Relaxed crystal structures

KTaSe2 (P63/mmc), relaxed in r2SCAN+rVV10:
{"group": "P6_3/mmc", "cell": {"a": 3.58, "c": 16.038}, "sites": [["K", "2a", 0, 0, 0], ["Ta", "2d", "1/3", "2/3", 0.75], ["Se", "4f", "1/3", "2/3", 0.1492]]}

BaTa2Se4 (Pbcm), relaxed in r2SCAN+rVV10:
{"group": "Pbcm", "cell": {"a": 6.088, "b": 16.246, "c": 7.004}, "sites": [["Ba", "4d", 0.8062, -0.0014, 0.25], ["Ta", "4c", 0.3295, 0.25, 0], ["Ta", "4d", 0.8262, 0.2481, 0.25], ["Se", "8e", -0.0057, 0.149, -0.0018], ["Se", "4d", 0.4856, 0.1477, 0.25], ["Se", "4d", 0.5056, 0.3501, 0.25]]}

BaTa2Se4 (Pbcm), relaxed in optB88-vdW:
{"group": "Pbcm", "cell": {"a": 6.137, "b": 16.313, "c": 7.063}, "sites": [["Ba", "4d", 0.807, -0.0015, 0.25], ["Ta", "4c", 0.3302, 0.25, 0], ["Ta", "4d", 0.8263, 0.248, 0.25], ["Se", "8e", -0.0053, 0.1485, -0.0018], ["Se", "4d", 0.4854, 0.147, 0.25], ["Se", "4d", 0.5064, 0.3508, 0.25]]}

LaTa3Se6 (P63/mcm), relaxed in r2SCAN+rVV10:
{"group": "P6_3/mcm", "cell": {"a": 6.051, "c": 14.675}, "sites": [["La", "2b", 0, 0, 0], ["Ta", "6g", 0.3245, 0, 0.25], ["Se", "12k", 0.652, 0, 0.1376]]}

RaTa2Se4 (Pbcm), relaxed in r2SCAN+rVV10:
{"group": "Pbcm", "cell": {"a": 6.097, "b": 16.684, "c": 7.014}, "sites": [["Ra", "4d", 0.8027, -0.0017, 0.25], ["Ta", "4c", 0.3292, 0.25, 0], ["Ta", "4d", 0.8269, 0.2481, 0.25], ["Se", "8e", -0.0056, 0.1518, -0.0017], ["Se", "4d", 0.4856, 0.1506, 0.25], ["Se", "4d", 0.5061, 0.3472, 0.25]]}

BaTa2Se4 (Pbcn), relaxed in r2SCAN+rVV10:
{"group": "Pbcn", "cell": {"a": 16.403, "b": 6.954, "c": 6.1}, "sites": [["Ba", "4c", 0, 0.2868, 0.25], ["Ta", "8d", 0.2526, 0.1322, 0.7852], ["Se", "8d", 0.1517, 0.1095, 0.4625], ["Se", "8d", 0.3524, 0.1193, 0.4434]]}

BaTa3Se6 (P-62m), relaxed in r2SCAN+rVV10:
{"group": "P-62m", "cell": {"a": 6.028, "c": 16.31}, "sites": [["Ba", "2e", 0, 0, 0.2518], ["Ta", "1a", 0, 0, 0], ["Ta", "2c", "1/3", "2/3", 0], ["Ta", "3g", 0.324, 0, 0.5], ["Se", "6i", 0.662, 0, 0.101], ["Se", "6i", 0.6571, 0, 0.399]]}

SrTa2Se4 (Pbcm), relaxed in r2SCAN+rVV10:
{"group": "Pbcm", "cell": {"a": 6.061, "b": 15.534, "c": 6.983}, "sites": [["Sr", "4d", 0.8133, -0.001, 0.25], ["Ta", "4c", 0.3324, 0.25, 0], ["Ta", "4d", 0.8263, 0.2486, 0.25], ["Se", "8e", -0.004, 0.1441, -0.0016], ["Se", "4d", 0.4882, 0.1427, 0.25], ["Se", "4d", 0.5049, 0.3557, 0.25]]}
